Relaxed crystal structures

Li6MgHfO6 (R3), relaxed in r2SCAN:
{"group": "R3", "cell": {"a": 5.507, "c": 15.099}, "sites": [["Mg", "3a", 0, 0, 0.01], ["Li", "9b", 0.0251, 0.3918, 0.4675], ["Li", "9b", -0.0029, 0.7171, 0.5607], ["Hf", "3a", 0, 0, 0.3482], ["O", "9b", 0.0469, 0.7007, 0.0959], ["O", "9b", 0.0443, 0.3352, 0.9317]]}

Li6CaHfO6 (R3), relaxed in r2SCAN:
{"group": "R3", "cell": {"a": 5.698, "c": 15.277}, "sites": [["Ca", "3a", 0, 0, 0.01], ["Li", "9b", 0.028, 0.3916, 0.4667], ["Li", "9b", -0.0092, 0.7138, 0.5566], ["Hf", "3a", 0, 0, 0.3462], ["O", "9b", 0.0483, 0.6843, 0.0958], ["O", "9b", 0.0536, 0.3538, 0.9273]]}

Li6MgZrO6 (R3), relaxed in r2SCAN:
{"group": "R3", "cell": {"a": 5.521, "c": 15.159}, "sites": [["Mg", "3a", 0, 0, 0.01], ["Li", "9b", 0.0249, 0.3914, 0.4679], ["Li", "9b", -0.0034, 0.7162, 0.5607], ["Zr", "3a", 0, 0, 0.3485], ["O", "9b", 0.0463, 0.7018, 0.0964], ["O", "9b", 0.0429, 0.3335, 0.9316]]}

Li6YAlO6 (R3), relaxed in r2SCAN:
{"group": "R3", "cell": {"a": 5.58, "c": 14.901}, "sites": [["Y", "3a", 0, 0, 0.01], ["Li", "9b", 0.0427, 0.3896, 0.4648], ["Li", "9b", -0.0297, 0.7004, 0.5566], ["Al", "3a", 0, 0, 0.3481], ["O", "9b", 0.0584, 0.6883, 0.0923], ["O", "9b", 0.0649, 0.3573, 0.9296]]}

Li6YScO6 (R3), relaxed in r2SCAN:
{"group": "R3", "cell": {"a": 5.671, "c": 15.461}, "sites": [["Y", "3a", 0, 0, 0.01], ["Li", "9b", 0.0405, 0.3889, 0.4677], ["Li", "9b", -0.028, 0.6975, 0.5556], ["Sc", "3a", 0, 0, 0.3483], ["O", "9b", 0.0474, 0.6962, 0.0962], ["O", "9b", 0.0493, 0.3417, 0.9273]]}

Li3BO3 (R3), relaxed in r2SCAN:
{"group": "R3", "cell": {"a": 5.201, "c": 16.188}, "sites": [["B", "3a", 0, 0, 0], ["B", "3a", 0, 0, 0.166], ["O", "9b", 0.2704, 1.0101, 0.0005], ["O", "9b", 0.7318, 0.997, 0.1676], ["Li", "9b", 0.5989, -0.0027, 0.0481], ["Li", "9b", 0.3969, -0.0043, 0.2139]]}

Li3BO3 (R3m), relaxed in r2SCAN:
{"group": "R3m", "cell": {"a": 7.927, "c": 6.994}, "sites": [["Li", "18c", 0.0103, 0.3119, 0], ["B", "3a", 0, 0, 0.2165], ["B", "3a", 0, 0, 0.7819], ["O", "9b", 0.1014, 0.8986, 0.2157], ["O", "9b", 0.1005, 0.8995, 0.7871]]}

Li7PaO6 (R3), relaxed in r2SCAN:
{"group": "R3", "cell": {"a": 5.649, "c": 15.708}, "sites": [["Li", "3a", 0, 0, 0], ["Li", "9b", 0.0003, 0.3866, 0.4778], ["Li", "9b", 0.0142, 0.726, 0.5689], ["Pa", "3a", 0, 0, 0.3587], ["O", "9b", 0.042, 0.6787, 0.1119], ["O", "9b", 0.0435, 0.3401, 0.9382]]}
